Relaxed structures from a DFT study of Pd on C's site in SiC (P63mc)

They can include metastable forms and reference structures, such as a clean host or a free molecule. Learned potentials proposed many of the starting structures, and made any amorphous part.

A periodic cell (C47PdSi48, charge -1, net moment 1 μB), relaxed in HSE06:
96
Lattice="0 0 10.0772 9.2335 5.3309 0 0 10.6619 0" pbc="T T T"
Si 1.535 7.984 0.001
Si 4.607 7.999 0
Si 6.143 10.664 0
Si 7.692 13.316 0.001
C 1.569 2.683 1.809
C 7.649 8.006 1.83
C 9.219 15.947 1.832
C 3.078 5.335 1.882
C 6.156 5.33 1.88
C 1.531 7.989 1.888
C 4.605 7.997 1.885
C 3.064 10.655 1.878
C 6.146 10.656 1.887
C 9.221 10.653 1.879
C 4.62 13.323 1.882
C 7.689 13.314 1.886
Si 9.218 7.1 2.276
Si 3.068 1.776 2.492
Si 1.535 4.435 2.494
Si 4.616 4.441 2.509
Si 3.07 7.106 2.523
Si 6.143 7.106 2.508
Si 1.521 9.769 2.515
Si 4.603 9.771 2.519
Si 7.682 9.76 2.515
Si 6.148 12.431 2.524
Si 9.225 12.428 2.519
Si 7.688 15.092 2.509
C 1.516 4.505 4.369
C 4.643 4.457 4.385
C 3.074 7.115 4.413
C 6.121 7.102 4.404
C 1.522 9.75 4.411
C 4.601 9.766 4.411
C 7.668 9.768 4.411
C 3.114 12.387 4.367
C 6.155 12.427 4.413
C 9.22 12.428 4.411
C 7.67 15.071 4.404
Pd 0.399 2.001 4.481
Si 6.154 5.328 5.029
Si 1.53 7.971 5.035
Si 4.594 7.997 5.033
Si 3.058 10.649 5.029
Si 6.13 10.665 5.034
Si 9.213 10.651 5.03
Si 7.683 13.303 5.034
Si 4.61 2.695 5.061
Si 3.102 5.314 5.06
Si 7.578 8.011 5.097
Si 9.187 15.876 5.1
Si 2.205 3.051 5.347
C 6.148 5.325 6.922
C 1.532 7.99 6.922
C 4.611 8.002 6.921
C 3.069 10.663 6.918
C 6.147 10.657 6.921
C 9.231 10.653 6.919
C 7.697 13.317 6.921
C 1.533 2.662 7.048
C 3.083 5.375 6.951
C 7.659 7.999 6.966
C 4.657 13.308 6.951
C 9.219 15.956 6.968
Si 3.124 3.58 7.544
Si 3.069 8.88 7.55
Si 7.686 11.543 7.55
Si 1.541 6.221 7.561
Si 4.617 6.233 7.565
Si 7.683 6.21 7.56
Si 6.13 8.896 7.564
Si 9.22 8.882 7.563
Si 1.53 11.538 7.562
Si 4.62 11.548 7.561
Si 6.169 14.206 7.565
Si 9.231 14.184 7.565
C 3.115 3.575 9.447
C 7.69 6.215 9.444
C 3.068 8.879 9.445
C 6.129 8.898 9.443
C 9.223 8.888 9.447
C 1.537 11.538 9.446
C 7.685 11.543 9.445
C 9.232 14.184 9.444
C 1.534 6.212 9.454
C 4.626 6.228 9.457
C 4.608 11.548 9.454
C 6.169 14.217 9.457
Si 1.561 2.677 10.02
Si 7.673 8.001 10.042
Si 9.228 15.97 10.043
Si 4.621 2.669 10.074
Si 3.084 5.332 10.074
Si 6.158 5.331 10.074
Si 3.069 10.656 10.071
Si 9.225 10.657 10.071

A periodic cell (C47PdSi48, charge -2), relaxed in HSE06:
96
Lattice="0 0 10.0772 9.2335 5.3309 0 0 10.6619 0" pbc="T T T"
Si 6.16 5.333 0
Si 1.533 7.98 0.007
Si 4.606 8 0.004
Si 6.139 10.663 0.006
Si 7.693 13.315 0.006
C 1.597 2.699 1.772
C 7.635 8.012 1.817
C 9.218 15.934 1.82
C 3.077 5.337 1.881
C 6.157 5.331 1.883
C 1.531 7.991 1.894
C 4.603 7.995 1.888
C 9.219 10.65 1.883
C 3.061 10.655 1.883
C 6.147 10.657 1.892
C 4.623 13.323 1.881
C 7.687 13.315 1.89
Si 0.002 1.781 2.197
Si 3.061 1.784 2.49
Si 1.537 4.424 2.491
Si 4.614 4.441 2.509
Si 3.068 7.106 2.525
Si 6.148 7.111 2.514
Si 7.68 9.746 2.526
Si 1.509 9.775 2.526
Si 4.603 9.769 2.521
Si 6.149 12.43 2.526
Si 9.223 12.427 2.521
Si 7.694 15.096 2.515
Pd 0.373 1.981 4.412
C 1.512 4.507 4.369
C 4.639 4.456 4.385
C 3.066 7.114 4.415
C 6.113 7.101 4.409
C 7.666 9.748 4.419
C 1.505 9.758 4.419
C 4.594 9.765 4.413
C 3.113 12.383 4.366
C 6.151 12.421 4.416
C 9.216 12.423 4.414
C 7.667 15.065 4.41
Si 6.155 5.329 5.029
Si 1.522 7.977 5.035
Si 4.59 7.995 5.034
Si 3.047 10.648 5.029
Si 9.207 10.642 5.029
Si 6.131 10.655 5.034
Si 7.679 13.301 5.034
Si 4.595 2.694 5.059
Si 3.093 5.302 5.057
Si 7.592 7.978 5.118
Si 9.166 15.902 5.125
Si 2.158 3.025 5.337
C 6.143 5.322 6.924
C 3.078 5.373 6.946
C 1.529 7.985 6.924
C 4.605 8.001 6.922
C 9.226 10.65 6.92
C 3.064 10.66 6.92
C 6.142 10.656 6.922
C 4.654 13.304 6.947
C 7.694 13.312 6.923
C 7.645 8.004 6.986
C 9.216 15.942 6.99
C 1.536 2.664 7.056
Si 3.124 3.579 7.532
Si 1.538 6.217 7.562
Si 4.611 6.231 7.565
Si 7.682 6.211 7.561
Si 3.064 8.878 7.553
Si 6.122 8.896 7.571
Si 9.217 8.876 7.564
Si 1.523 11.539 7.564
Si 4.615 11.547 7.562
Si 7.681 11.54 7.553
Si 6.165 14.203 7.566
Si 9.228 14.178 7.573
C 3.127 3.581 9.431
C 7.685 6.213 9.442
C 0 8.844 9.448
C 3.065 8.878 9.449
C 6.121 8.903 9.445
C 9.221 8.893 9.444
C 1.54 11.535 9.444
C 7.683 11.542 9.449
C 1.534 6.209 9.456
C 4.626 6.23 9.457
C 4.606 11.55 9.456
C 6.171 14.217 9.458
Si 1.564 2.68 10.006
Si 7.676 7.998 10.045
Si 9.226 15.975 10.046
Si 4.62 2.673 10.074
Si 3.086 5.329 10.074
Si 3.066 10.658 10.075
Si 9.224 10.654 10.076

A periodic cell (C47PdSi48, charge -4), relaxed in HSE06:
96
Lattice="0 0 10.0772 9.2335 5.3309 0 0 10.6619 0" pbc="T T T"
Si 4.635 2.678 0.019
Si 0.006 5.321 0.002
Si 3.089 5.339 0.016
Si 6.166 5.346 0.004
Si 4.608 8.012 0.011
Si 3.079 10.677 0.003
Si 6.149 10.67 0.008
C 1.558 2.694 1.837
C 7.643 8.033 1.816
C 9.224 15.932 1.785
C 3.082 5.338 1.894
C 6.155 5.341 1.886
C 1.54 7.996 1.885
C 4.607 7.994 1.891
C 3.074 10.676 1.887
C 6.149 10.665 1.889
C 9.231 10.659 1.881
C 4.621 13.326 1.901
C 7.691 13.317 1.878
Si 9.201 7.089 2.283
Si 3.048 1.798 2.541
Si 1.543 4.431 2.518
Si 4.614 4.446 2.531
Si 3.071 7.11 2.533
Si 6.158 7.123 2.533
Si 1.513 9.794 2.498
Si 4.608 9.771 2.522
Si 7.683 9.763 2.518
Si 6.162 12.432 2.529
Si 9.227 12.434 2.517
Si 7.701 15.104 2.506
C 4.62 4.448 4.422
C 1.57 4.505 4.406
C 3.056 7.123 4.42
C 6.076 7.137 4.414
C 1.579 9.777 4.365
C 4.593 9.782 4.412
C 7.679 9.752 4.41
C 6.177 12.39 4.413
C 9.228 12.389 4.393
C 3.182 12.462 4.42
C 7.577 14.994 4.367
Pd 0.157 1.406 4.472
Si 3.087 5.351 5.036
Si 6.163 5.353 5.019
Si 4.565 8.017 5.03
Si 6.146 10.642 5.03
Si 9.23 10.63 5.022
Si 3.058 10.697 5.026
Si 4.67 13.333 5.042
Si 1.477 8.006 5.069
Si 7.635 7.97 5.069
Si 7.714 13.273 5.056
Si 1.749 2.795 5.152
Si 9.164 15.319 5.284
C 3.089 5.34 6.928
C 6.156 5.334 6.917
C 4.609 8.006 6.926
C 3.064 10.668 6.921
C 6.14 10.664 6.923
C 9.231 10.659 6.921
C 4.633 13.331 6.932
C 1.594 2.719 7.029
C 9.223 5.344 7.036
C 1.568 7.966 6.953
C 7.659 8.033 6.966
C 7.657 13.293 6.951
Si 1.534 0.919 7.548
Si 7.69 6.247 7.543
Si 0.002 8.848 7.5
Si 0.002 3.553 7.554
Si 3.119 3.581 7.58
Si 1.552 6.21 7.563
Si 4.619 6.231 7.555
Si 3.073 8.886 7.562
Si 6.135 8.906 7.565
Si 7.684 11.537 7.563
Si 4.613 11.559 7.552
Si 6.164 14.215 7.566
C 0.003 3.562 9.441
C 7.684 6.229 9.434
C 0.01 8.846 9.423
C 6.125 8.91 9.443
C 1.557 11.56 9.442
C 3.128 3.581 9.467
C 6.172 3.568 9.461
C 1.55 6.21 9.457
C 4.625 6.238 9.452
C 3.078 8.901 9.457
C 7.699 11.541 9.455
C 4.621 11.568 9.451
Si 7.686 8.008 10.047
Si 9.232 15.974 10.018
Si 1.551 2.682 10.06
Si 1.538 7.993 10.076
Si 7.708 13.326 10.074

A periodic cell (C47PdSi48, charge -3, net moment 1 μB), relaxed in HSE06:
96
Lattice="0 0 10.0772 9.2335 5.3309 0 0 10.6619 0" pbc="T T T"
Si 4.631 2.676 0.017
Si 0.003 5.322 0.002
Si 3.089 5.339 0.014
Si 6.161 5.342 0.003
Si 4.609 8.009 0.008
Si 3.075 10.675 0.001
Si 6.148 10.667 0.005
C 1.564 2.696 1.837
C 7.642 8.032 1.813
C 9.223 15.927 1.782
C 3.081 5.338 1.894
C 6.154 5.34 1.885
C 1.541 7.991 1.883
C 4.61 7.997 1.891
C 3.073 10.673 1.885
C 6.147 10.665 1.888
C 9.23 10.658 1.882
C 4.618 13.327 1.899
C 7.688 13.316 1.882
Si 9.203 7.091 2.252
Si 3.053 1.794 2.535
Si 1.541 4.435 2.521
Si 4.616 4.446 2.528
Si 3.074 7.113 2.532
Si 6.161 7.123 2.529
Si 1.515 9.785 2.494
Si 4.608 9.775 2.523
Si 7.683 9.764 2.516
Si 6.157 12.434 2.529
Si 9.228 12.434 2.515
Si 7.7 15.103 2.504
Pd 0.135 1.389 4.45
C 4.618 4.45 4.42
C 1.568 4.5 4.409
C 3.07 7.124 4.42
C 6.11 7.132 4.415
C 1.584 9.775 4.364
C 4.6 9.784 4.414
C 7.684 9.771 4.408
C 6.167 12.403 4.416
C 9.229 12.395 4.392
C 3.146 12.465 4.419
C 7.589 15.024 4.372
Si 0 5.309 5.026
Si 3.09 5.354 5.038
Si 6.157 5.35 5.024
Si 4.585 8.014 5.032
Si 3.063 10.694 5.027
Si 6.147 10.652 5.032
Si 4.655 13.336 5.041
Si 1.485 8.002 5.067
Si 7.655 8.008 5.077
Si 7.716 13.289 5.059
Si 1.704 2.791 5.155
Si 9.185 15.298 5.304
C 0 5.331 6.923
C 3.092 5.34 6.928
C 6.159 5.334 6.92
C 4.612 8.007 6.925
C 3.065 10.668 6.921
C 6.141 10.664 6.923
C 4.629 13.332 6.931
C 1.595 2.718 7.024
C 9.223 5.34 7.042
C 1.571 7.966 6.951
C 7.665 8.03 6.967
C 7.657 13.294 6.952
Si 0.001 8.842 7.51
Si 1.535 0.916 7.553
Si 0.005 3.557 7.559
Si 3.12 3.582 7.586
Si 1.554 6.21 7.565
Si 4.621 6.232 7.555
Si 7.69 6.244 7.553
Si 3.075 8.884 7.562
Si 6.136 8.903 7.563
Si 7.683 11.538 7.563
Si 4.612 11.559 7.553
Si 6.162 14.213 7.566
C 1.553 0.895 9.443
C 0.004 3.562 9.445
C 7.682 6.226 9.438
C 0.005 8.84 9.425
C 6.126 8.906 9.441
C 3.124 3.58 9.467
C 6.168 3.563 9.46
C 1.547 6.207 9.459
C 4.623 6.236 9.452
C 3.076 8.897 9.457
C 7.694 11.538 9.455
C 4.618 11.564 9.451
Si 7.685 8.006 10.045
Si 9.23 15.968 10.015
Si 1.552 2.678 10.057
Si 1.535 7.991 10.074
Si 7.704 13.321 10.075

A periodic cell (C47PdSi48, charge -2, net moment 2 μB), relaxed in HSE06:
96
Lattice="0 0 10.0772 9.2335 5.3309 0 0 10.6619 0" pbc="T T T"
Si 4.621 2.679 0.006
Si 3.08 5.34 0.003
Si 6.15 5.344 -0.001
Si 4.599 8.011 0.003
Si 6.14 10.673 0.001
C 1.559 2.702 1.83
C 7.653 8.031 1.826
C 9.221 15.961 1.81
C 4.614 2.672 1.89
C 3.078 5.342 1.886
C 6.148 5.346 1.883
C 1.535 7.998 1.88
C 4.604 8.005 1.886
C 3.067 10.679 1.882
C 6.14 10.671 1.885
C 9.225 10.663 1.877
C 7.685 13.326 1.878
Si 9.219 7.122 2.313
Si 3.06 1.796 2.522
Si 1.537 4.448 2.51
Si 7.69 4.449 2.502
Si 4.612 4.451 2.522
Si 3.067 7.116 2.528
Si 6.149 7.125 2.522
Si 1.518 9.788 2.498
Si 4.6 9.781 2.52
Si 7.679 9.776 2.511
Si 6.153 12.443 2.526
Si 9.225 12.438 2.511
C 4.613 4.449 4.414
C 1.556 4.487 4.401
C 3.058 7.115 4.415
C 6.077 7.132 4.41
C 1.589 9.762 4.367
C 4.596 9.787 4.41
C 7.671 9.787 4.403
C 6.165 12.418 4.411
C 9.224 12.399 4.387
C 3.15 12.461 4.411
C 7.598 15.046 4.371
Pd 0.052 1.367 4.505
Si 3.082 5.352 5.031
Si 6.148 5.353 5.025
Si 4.566 8.017 5.032
Si 9.227 10.647 5.024
Si 3.065 10.688 5.027
Si 6.137 10.665 5.031
Si 4.657 13.338 5.036
Si 1.69 2.762 5.099
Si 1.489 7.987 5.066
Si 7.582 8.037 5.078
Si 7.713 13.294 5.059
Si 9.199 15.257 5.316
C 4.619 2.674 6.925
C 3.082 5.338 6.92
C 6.153 5.339 6.919
C 4.605 8.009 6.923
C 3.06 10.671 6.92
C 6.135 10.668 6.921
C 9.226 10.667 6.92
C 1.57 2.706 6.978
C 9.22 5.348 7.037
C 1.565 7.969 6.954
C 7.655 8.034 6.965
C 7.652 13.301 6.954
Si 4.611 6.234 7.549
Si 9.227 8.893 7.549
Si 4.606 11.563 7.549
Si 9.228 14.175 7.521
Si 1.532 0.914 7.553
Si 3.101 3.578 7.566
Si 6.152 3.555 7.561
Si 1.547 6.212 7.562
Si 7.682 6.247 7.554
Si 3.069 8.886 7.56
Si 6.126 8.908 7.563
Si 7.676 11.544 7.561
C 1.541 0.9 9.444
C 3.105 3.576 9.45
C 4.613 6.237 9.447
C 7.676 6.229 9.443
C 6.121 8.908 9.445
C 9.228 8.892 9.438
C 4.609 11.567 9.447
C 9.23 14.183 9.436
C 6.157 3.566 9.455
C 1.538 6.211 9.455
C 3.068 8.901 9.455
C 7.686 11.543 9.453
Si 1.548 2.684 10.045
Si 7.672 8.012 10.042
Si 9.223 15.974 10.024
Si 1.528 7.995 10.072
Si 3.068 10.678 10.075
Si 9.228 10.658 10.073
Si 7.695 13.326 10.072

A periodic cell (C47PdSi48, charge +2), relaxed in DD-RSH-CAM:
96
Lattice="0 0 10.0772 9.2335 5.3309 0 0 10.6619 0" pbc="T T T"
Si 3.086 5.34 0.002
Si 6.155 5.33 -0.001
Si 1.545 7.986 0.001
Si 4.607 7.998 0.002
Si 6.15 10.671 0.001
Si 4.629 13.329 0.002
Si 7.691 13.317 0.003
C 1.571 2.684 1.844
C 7.666 8.013 1.845
C 0.001 10.628 1.845
C 4.623 2.669 1.886
C 0.001 5.328 1.892
C 3.084 5.334 1.886
C 6.16 5.332 1.894
C 1.539 7.99 1.885
C 4.613 8 1.887
C 3.076 10.663 1.892
C 6.151 10.664 1.885
C 7.696 13.321 1.887
Si 0.002 1.779 2.193
Si 4.618 4.443 2.514
Si 1.547 4.453 2.501
Si 0 7.106 2.514
Si 3.078 7.109 2.509
Si 6.143 7.109 2.502
Si 1.544 9.761 2.499
Si 4.615 9.774 2.514
Si 7.686 9.784 2.5
Si 3.091 12.44 2.501
Si 6.156 12.438 2.509
Si 7.69 15.092 2.502
C 4.624 4.446 4.41
C 1.561 4.484 4.402
C 0 7.102 4.41
C 3.079 7.111 4.402
C 6.111 7.106 4.405
Pd 9.219 7.091 4.436
C 1.57 9.733 4.402
C 4.612 9.775 4.41
C 7.675 9.82 4.402
C 3.124 12.436 4.402
C 6.157 12.435 4.402
C 7.67 15.064 4.405
Si 0.003 5.338 5.045
Si 6.152 5.328 5.048
Si 3.112 5.359 5.044
Si 1.549 7.949 5.045
Si 4.572 8.011 5.042
Si 3.087 10.66 5.045
Si 6.12 10.693 5.044
Si 4.657 13.342 5.044
Si 7.685 13.279 5.043
Si 1.81 2.822 5.148
Si 7.41 8.166 5.156
Si 0.004 10.32 5.16
C 0.002 5.333 6.922
C 3.086 5.336 6.925
C 6.155 5.329 6.924
C 1.542 7.988 6.925
C 4.61 7.999 6.924
C 3.081 10.661 6.922
C 6.15 10.667 6.925
C 4.626 13.33 6.925
C 7.694 13.318 6.924
C 1.561 2.677 6.969
C 7.676 8.008 6.972
C 0.002 10.638 6.972
Si 0.003 3.574 7.561
Si 3.121 3.578 7.585
Si 1.545 6.214 7.564
Si 4.621 6.226 7.565
Si 7.679 6.209 7.561
Si 0.002 8.836 7.587
Si 3.074 8.884 7.564
Si 6.116 8.909 7.586
Si 1.559 11.541 7.56
Si 7.693 11.545 7.564
Si 4.616 11.556 7.564
Si 6.164 14.214 7.565
C 0.002 3.556 9.444
C 7.695 6.219 9.444
C 1.543 11.55 9.444
C 3.102 3.567 9.457
C 1.543 6.214 9.453
C 4.623 6.225 9.454
C 0.002 8.86 9.457
C 3.074 8.887 9.453
C 6.135 8.898 9.456
C 7.695 11.544 9.453
C 4.615 11.556 9.453
C 6.165 14.217 9.454
Si 1.56 2.677 10.026
Si 7.676 8.008 10.025
Si 0.001 10.639 10.025
Si 0.001 5.333 10.075
Si 3.081 10.661 10.076

A periodic cell (C47PdSi48, charge +1, net moment 1 μB), relaxed in DD-RSH-CAM:
96
Lattice="0 0 10.0772 9.2335 5.3309 0 0 10.6619 0" pbc="T T T"
Si 1.545 7.993 0.003
Si 7.688 13.324 0.004
C 1.562 2.699 1.848
C 7.672 8.028 1.849
C 4.617 2.677 1.883
C 0 5.342 1.882
C 3.085 5.344 1.881
C 6.157 5.342 1.888
C 9.232 5.332 1.861
C 1.542 8.001 1.887
C 4.618 8.009 1.883
C 3.075 10.674 1.887
C 6.149 10.672 1.881
C 7.691 13.332 1.888
Si 0.001 1.823 2.318
Si 3.081 1.789 2.504
Si 7.691 4.446 2.501
Si 1.544 4.467 2.502
Si 4.617 4.452 2.514
Si 3.082 7.118 2.511
Si 6.15 7.119 2.506
Si 1.538 9.777 2.498
Si 4.612 9.783 2.515
Si 7.688 9.796 2.502
Si 6.15 12.445 2.511
Si 9.232 12.446 2.511
C 3.097 1.788 4.403
C 7.643 4.414 4.391
C 1.553 4.49 4.4
C 4.622 4.451 4.41
C 3.099 7.109 4.404
C 6.136 7.119 4.406
C 1.586 9.749 4.387
C 4.61 9.784 4.41
C 7.684 9.818 4.4
C 6.138 12.428 4.403
C 9.232 12.437 4.403
Pd 9.232 6.709 4.527
Si 4.633 2.682 5.038
Si 0.001 5.346 5.038
Si 6.147 5.342 5.044
Si 3.101 5.35 5.037
Si 1.559 7.947 5.046
Si 4.6 8.015 5.038
Si 3.085 10.674 5.042
Si 6.133 10.679 5.038
Si 7.672 13.275 5.045
Si 1.673 2.781 5.078
Si 7.56 8.113 5.081
Si 9.232 15.276 5.312
C 1.548 2.684 6.939
C 4.62 2.672 6.923
C 0.001 5.342 6.922
C 3.083 5.338 6.921
C 6.156 5.336 6.925
C 1.55 7.989 6.936
C 4.614 8.005 6.922
C 7.686 8.015 6.942
C 3.075 10.667 6.923
C 6.149 10.668 6.922
C 7.682 13.32 6.937
C 9.232 15.991 7.015
Si 1.555 0.899 7.561
Si 0.002 3.574 7.555
Si 3.101 3.573 7.562
Si 6.155 3.556 7.564
Si 1.549 6.218 7.564
Si 4.616 6.231 7.557
Si 7.679 6.229 7.564
Si 0 8.837 7.605
Si 3.079 8.887 7.564
Si 6.135 8.903 7.563
Si 7.687 11.55 7.563
Si 4.616 11.56 7.558
C 1.545 0.901 9.448
C 0.001 3.564 9.441
C 3.094 3.571 9.444
C 4.619 6.232 9.449
C 7.689 6.231 9.448
C 6.141 8.902 9.444
C 4.615 11.562 9.449
C 6.159 3.565 9.455
C 1.541 6.219 9.453
C 0.001 8.869 9.48
C 3.076 8.896 9.454
C 7.693 11.551 9.452
Si -0.001 -0.001 10.043
Si 1.554 2.686 10.039
Si 7.68 8.016 10.039
Si 4.622 2.675 10.074
Si 0 5.338 10.071
Si 3.083 5.343 10.072
Si 6.153 5.341 10.074
Si 4.611 8.007 10.073
Si 3.079 10.672 10.074
Si 6.15 10.674 10.073

A periodic cell (C47PdSi48), relaxed in DD-RSH-CAM:
96
Lattice="0 0 10.0772 9.2335 5.3309 0 0 10.6619 0" pbc="T T T"
Si 1.537 7.996 -0.001
Si 7.696 13.328 -0.001
C 9.232 5.332 1.85
C 1.563 2.699 1.85
C 4.622 2.68 1.885
C 3.084 5.347 1.884
C 6.152 5.348 1.88
C 1.54 8.004 1.884
C 4.612 8.013 1.885
C 7.674 8.027 1.852
C 3.079 10.68 1.879
C 6.15 10.676 1.884
C 9.232 10.667 1.875
C 7.693 13.335 1.885
Si 0.002 1.821 2.341
Si 3.086 1.792 2.506
Si 1.543 4.467 2.504
Si 4.619 4.456 2.517
Si 7.689 4.454 2.5
Si 3.075 7.123 2.523
Si 6.146 7.122 2.509
Si 1.54 9.786 2.497
Si 4.612 9.788 2.517
Si 7.689 9.795 2.505
Si 6.158 12.45 2.523
Si 9.232 12.441 2.508
C 3.109 1.797 4.404
C 7.63 4.439 4.374
C 1.551 4.481 4.4
C 4.619 4.455 4.411
C 3.076 7.119 4.415
C 6.126 7.127 4.407
C 1.594 9.781 4.369
C 4.612 9.788 4.411
C 7.686 9.803 4.401
C 6.162 12.436 4.413
C 9.232 12.41 4.388
Pd 0.009 1.318 4.534
Si 4.647 2.685 5.037
Si 0 5.337 5.033
Si 6.149 5.349 5.037
Si 3.094 5.354 5.035
Si 4.588 8.017 5.037
Si 3.082 10.681 5.034
Si 6.14 10.682 5.036
Si 1.657 2.762 5.068
Si 1.511 7.98 5.067
Si 7.581 8.087 5.072
Si 7.718 13.308 5.065
Si 9.23 15.187 5.35
C 1.551 2.69 6.934
C 4.62 2.675 6.922
C 0 5.34 6.922
C 3.086 5.335 6.92
C 6.158 5.339 6.923
C 4.615 8.008 6.922
C 7.681 8.02 6.94
C 3.072 10.669 6.921
C 6.146 10.667 6.921
C 9.23 5.351 7.034
C 1.572 7.972 6.957
C 7.661 13.305 6.959
Si 1.546 0.905 7.56
Si 0.001 3.569 7.551
Si 3.1 3.572 7.556
Si 6.156 3.555 7.565
Si 1.554 6.213 7.567
Si 4.617 6.234 7.553
Si 7.686 6.236 7.563
Si 0 8.843 7.553
Si 3.08 8.886 7.565
Si 6.136 8.903 7.558
Si 7.682 11.547 7.566
Si 4.614 11.562 7.553
C 1.547 0.902 9.448
C 0.001 3.558 9.439
C 3.093 3.57 9.444
C 4.614 6.235 9.447
C 7.686 6.232 9.45
C 6.142 8.901 9.445
C 4.618 11.565 9.447
C 6.159 3.568 9.457
C 1.54 6.215 9.457
C 0.001 8.864 9.458
C 3.075 8.899 9.457
C 7.693 11.547 9.456
Si 1.553 2.682 10.043
Si 7.681 8.012 10.044
Si 9.232 15.983 10.034
Si 4.624 2.677 10.074
Si 3.081 5.343 10.074
Si 6.15 5.345 10.072
Si 4.609 8.01 10.075
Si 3.081 10.676 10.071
Si 6.151 10.674 10.074
Si 9.232 10.664 10.069

A periodic cell (C47PdSi48, charge -1, net moment 1 μB), relaxed in DD-RSH-CAM:
96
Lattice="0 0 10.0772 9.2335 5.3309 0 0 10.6619 0" pbc="T T T"
Si 1.536 7.984 0
Si 6.144 10.663 -0.001
Si 7.692 13.316 0
C 1.568 2.683 1.814
C 7.648 8.006 1.833
C 9.219 15.946 1.834
C 3.078 5.335 1.882
C 6.156 5.33 1.88
C 1.531 7.99 1.887
C 4.605 7.997 1.884
C 3.065 10.655 1.879
C 6.146 10.656 1.886
C 9.222 10.653 1.879
C 4.62 13.323 1.882
C 7.689 13.314 1.885
Si 9.217 7.099 2.274
Si 3.069 1.776 2.494
Si 1.535 4.436 2.495
Si 4.616 4.441 2.509
Si 3.07 7.106 2.523
Si 6.142 7.106 2.508
Si 1.522 9.768 2.515
Si 4.604 9.771 2.518
Si 7.682 9.761 2.515
Si 6.149 12.43 2.523
Si 9.225 12.428 2.519
Si 7.686 15.091 2.508
C 1.516 4.506 4.37
C 4.642 4.457 4.385
C 3.074 7.117 4.413
C 6.12 7.101 4.403
C 1.522 9.753 4.411
C 4.601 9.766 4.41
C 7.67 9.767 4.411
C 3.115 12.386 4.368
C 6.157 12.425 4.413
C 9.221 12.429 4.411
C 7.669 15.07 4.404
Pd 0.39 1.996 4.48
Si 6.154 5.328 5.029
Si 1.53 7.973 5.035
Si 4.595 7.998 5.033
Si 3.06 10.649 5.029
Si 6.132 10.664 5.034
Si 9.214 10.652 5.03
Si 7.684 13.303 5.033
Si 4.612 2.694 5.06
Si 3.103 5.316 5.059
Si 7.576 8.011 5.097
Si 9.186 15.874 5.099
Si 2.2 3.049 5.343
C 6.147 5.324 6.922
C 1.532 7.991 6.921
C 4.612 8.002 6.92
C 3.07 10.663 6.919
C 6.148 10.656 6.921
C 9.231 10.654 6.919
C 7.697 13.318 6.92
C 1.531 2.661 7.046
C 3.081 5.374 6.95
C 7.662 7.998 6.965
C 4.655 13.307 6.95
C 9.219 15.959 6.967
Si 3.123 3.579 7.544
Si 3.07 8.88 7.55
Si 7.686 11.544 7.55
Si 1.541 6.222 7.562
Si 4.615 6.233 7.565
Si 7.682 6.21 7.559
Si 6.131 8.895 7.563
Si 9.22 8.883 7.564
Si 1.531 11.538 7.563
Si 4.621 11.548 7.561
Si 6.168 14.205 7.566
Si 9.231 14.186 7.564
C 3.113 3.574 9.447
C 7.689 6.215 9.444
C -0.001 8.855 9.444
C 3.069 8.879 9.445
C 6.131 8.897 9.443
C 9.223 8.888 9.448
C 1.537 11.538 9.447
C 7.686 11.544 9.445
C 1.534 6.212 9.454
C 4.625 6.228 9.457
C 4.609 11.548 9.454
C 6.168 14.217 9.457
Si 1.559 2.676 10.024
Si 7.675 8 10.043
Si 9.228 15.972 10.044
Si 4.62 2.669 10.074
Si 3.084 5.332 10.074
Si 6.158 5.331 10.074
Si 4.607 7.999 10.076
Si 3.07 10.656 10.071
Si 9.226 10.657 10.071

A periodic cell (C47PdSi48, charge -2), relaxed in DD-RSH-CAM:
96
Lattice="0 0 10.0772 9.2335 5.3309 0 0 10.6619 0" pbc="T T T"
Si 6.159 5.333 0
Si 1.533 7.98 0.006
Si 4.606 8 0.003
Si 6.14 10.664 0.005
Si 7.693 13.316 0.004
C 1.595 2.698 1.781
C 7.634 8.012 1.82
C 9.218 15.933 1.823
C 3.078 5.337 1.881
C 6.156 5.331 1.883
C 1.531 7.991 1.893
C 4.602 7.995 1.887
C 9.219 10.65 1.884
C 3.062 10.656 1.883
C 6.147 10.656 1.891
C 4.623 13.323 1.881
C 7.687 13.314 1.889
Si -0.001 1.779 2.194
Si 3.063 1.784 2.491
Si 1.538 4.426 2.493
Si 4.614 4.441 2.509
Si 3.068 7.107 2.523
Si 6.146 7.111 2.513
Si 7.679 9.748 2.526
Si 1.51 9.774 2.526
Si 4.603 9.769 2.52
Si 6.149 12.429 2.524
Si 9.223 12.428 2.521
Si 7.693 15.094 2.514
Pd 0.367 1.977 4.413
C 1.513 4.509 4.37
C 4.638 4.455 4.385
C 3.066 7.116 4.414
C 6.112 7.1 4.408
C 7.669 9.747 4.419
C 1.505 9.762 4.419
C 4.595 9.766 4.412
C 3.115 12.383 4.368
C 6.153 12.419 4.415
C 9.217 12.424 4.413
C 7.665 15.064 4.409
Si 6.154 5.328 5.029
Si 1.522 7.979 5.035
Si 4.59 7.996 5.033
Si 3.049 10.648 5.029
Si 9.207 10.644 5.029
Si 6.133 10.654 5.034
Si 7.68 13.3 5.034
Si 4.598 2.693 5.058
Si 3.094 5.306 5.056
Si 7.588 7.977 5.117
Si 9.164 15.9 5.122
Si 2.156 3.024 5.334
C 6.14 5.321 6.924
C 3.076 5.372 6.945
C 1.529 7.987 6.923
C 4.606 8.001 6.922
C 3.065 10.661 6.92
C 6.143 10.655 6.922
C 9.227 10.651 6.921
C 4.652 13.303 6.946
C 7.694 13.314 6.923
C 7.648 8.004 6.984
C 9.217 15.946 6.988
C 1.534 2.663 7.053
Si 3.123 3.578 7.533
Si 1.538 6.219 7.562
Si 4.609 6.231 7.566
Si 7.68 6.21 7.56
Si 3.065 8.877 7.553
Si 6.124 8.896 7.57
Si 9.217 8.878 7.566
Si 1.525 11.538 7.566
Si 4.617 11.547 7.563
Si 7.682 11.541 7.553
Si 6.164 14.202 7.566
Si 9.229 14.18 7.573
C 3.124 3.579 9.432
C 7.685 6.213 9.441
C 0 8.847 9.447
C 3.066 8.879 9.449
C 6.124 8.902 9.445
C 9.222 8.893 9.445
C 1.54 11.536 9.445
C 7.684 11.543 9.449
C 1.534 6.209 9.456
C 4.626 6.229 9.457
C 4.606 11.55 9.456
C 6.17 14.218 9.458
Si 1.562 2.679 10.012
Si 7.677 7.996 10.047
Si 9.225 15.977 10.048
Si 4.62 2.672 10.074
Si 3.085 5.328 10.074
Si 3.067 10.658 10.075
Si 9.225 10.654 10.076
